Relaxed structures: P-43m Cu3TaS4(110) on Fm-3m CeO2(110)

1 cell of Cu3TaS4(110) on 2 of CeO2(110), with [001] along [001]; the film is strained by −0.5% and −0.5% in the plane and +0.5% along its normal. The learned potential PET-MAD placed the film on the substrate, for up to three pairs of terminations. DFT then relaxed up to 6 Å on each side of the interface, with the rest of the substrate held and the rest of the film rigid, and the same atoms of each slab alone.

The interface (20 Ce, 15 Cu, 40 O, 20 S and 5 Ta atoms), relaxed in r2SCAN+rVV10:
100
Lattice="0 5.4222 0 -7.6681 0 0 0 0 51.84" pbc="T T F"
O -3.834 1.415 6.783
O 0 1.415 6.783
O -3.843 3.987 6.787
O -0.008 3.987 6.787
Ce -5.75 2.706 6.911
Ce -1.916 2.706 6.911
Ce -3.833 5.419 8.547
Ce 0.001 5.419 8.547
O -5.748 1.36 8.658
O -1.915 1.36 8.658
O -5.751 4.057 8.658
O -1.917 4.057 8.658
O -3.833 1.354 10.574
O 0.001 1.354 10.574
Ce -5.751 2.711 10.618
Ce -1.917 2.711 10.618
O -3.835 4.06 10.573
O -0.001 4.06 10.573
Ce -3.834 0 12.482
Ce 0 0 12.482
O -5.751 1.355 12.482
O -1.917 1.355 12.482
O -5.751 4.067 12.482
O -1.917 4.067 12.482
O -3.834 1.355 14.399
O 0 1.355 14.399
Ce -5.751 2.711 14.399
Ce -1.917 2.711 14.399
O -3.834 4.067 14.399
O 0 4.067 14.399
Ce -3.834 0 16.317
Ce 0 0 16.317
O -5.751 1.355 16.317
O -1.917 1.355 16.317
O -5.751 4.067 16.317
O -1.917 4.067 16.317
O -3.834 1.355 18.233
O 0 1.355 18.233
Ce -5.751 2.711 18.233
Ce -1.917 2.711 18.233
O -3.834 4.067 18.233
O 0 4.067 18.233
Ce -7.665 -0.001 20.124
O -5.761 1.367 20.136
O -1.922 4.065 20.129
Ce -3.842 5.417 20.124
O -1.905 1.349 20.17
O -5.762 4.078 20.157
O -3.836 4.047 22.034
O -7.607 1.318 22.121
O -3.876 1.323 22.055
Ce -5.743 2.742 22.136
Ce -1.937 2.69 22.116
O -0.044 4.043 22.05
O -5.781 4.234 23.836
Ce -0.094 5.362 23.842
Ce -3.818 0 23.857
O -1.933 1.258 23.893
O -1.975 4.126 23.879
O -5.575 1.428 24.131
Cu -6.106 1.658 25.896
S -0.189 3.103 25.959
S -2.226 0.365 27.726
Ta -0.377 1.725 27.748
S -6.109 0.41 27.767
Cu -0.334 4.447 27.849
Cu -2.311 1.647 29.661
Cu -6.147 1.71 29.706
S -4.213 3.022 29.732
S -0.398 3.009 29.673
S -6.091 0.35 31.621
S -2.326 0.365 31.619
Ta -4.209 1.69 31.618
Cu -4.209 4.399 31.621
S -4.197 3.01 33.511
Cu -6.118 1.68 33.554
Cu -2.286 1.678 33.555
S -0.363 3.012 33.599
S -6.16 0.365 35.49
S -2.257 0.35 35.493
Ta -0.375 1.69 35.489
Cu -0.375 4.399 35.493
Cu -6.12 1.678 37.426
Cu -2.284 1.68 37.426
S -0.363 3.01 37.383
S -4.197 3.012 37.471
S -6.091 0.35 39.364
S -2.326 0.365 39.362
Ta -4.209 1.69 39.361
Cu -4.209 4.399 39.364
Cu -6.179 1.728 41.249
S -4.214 3.014 41.245
Cu -2.31 1.615 41.327
S -0.425 2.992 41.377
S -6.096 0.368 43.115
S -2.197 0.323 43.241
Cu -0.301 4.407 43.204
Ta -0.379 1.696 43.29
Cu -5.914 1.928 44.674
S -0.042 3.115 45.117

The strained slab of P-43m Cu3TaS4(110) alone (15 Cu, 20 S and 5 Ta atoms), relaxed in r2SCAN+rVV10:
40
Lattice="0 5.4222 0 -7.6681 0 0 0 0 33.6" pbc="T T F"
S -0.087 3.084 7.168
Cu -5.956 1.875 7.574
S -2.232 0.323 9.028
Ta -0.401 1.686 9.01
Cu -0.331 4.396 9.079
S -6.12 0.355 9.174
S -0.447 2.991 10.927
Cu -2.329 1.61 10.954
Cu -6.207 1.709 11.039
S -4.242 3.001 11.042
S -6.117 0.334 12.93
S -2.352 0.348 12.928
Ta -4.235 1.673 12.927
Cu -4.235 4.382 12.93
S -4.223 2.993 14.82
Cu -6.144 1.663 14.864
Cu -2.312 1.661 14.864
S -0.389 2.995 14.908
S -6.186 0.348 16.799
S -2.283 0.334 16.802
Ta -0.401 1.673 16.799
Cu -0.401 4.382 16.802
Cu -6.146 1.661 18.736
Cu -2.31 1.663 18.735
S -0.389 2.993 18.692
S -4.223 2.995 18.78
S -6.117 0.334 20.674
S -2.352 0.348 20.671
Ta -4.235 1.673 20.67
Cu -4.235 4.382 20.674
Cu -2.336 1.598 22.637
Cu -6.205 1.711 22.559
S -4.24 2.998 22.555
S -0.451 2.976 22.686
S -6.122 0.351 24.424
Cu -0.327 4.39 24.513
S -2.223 0.307 24.55
Ta -0.405 1.679 24.599
Cu -5.94 1.911 25.983
S -0.068 3.098 26.426
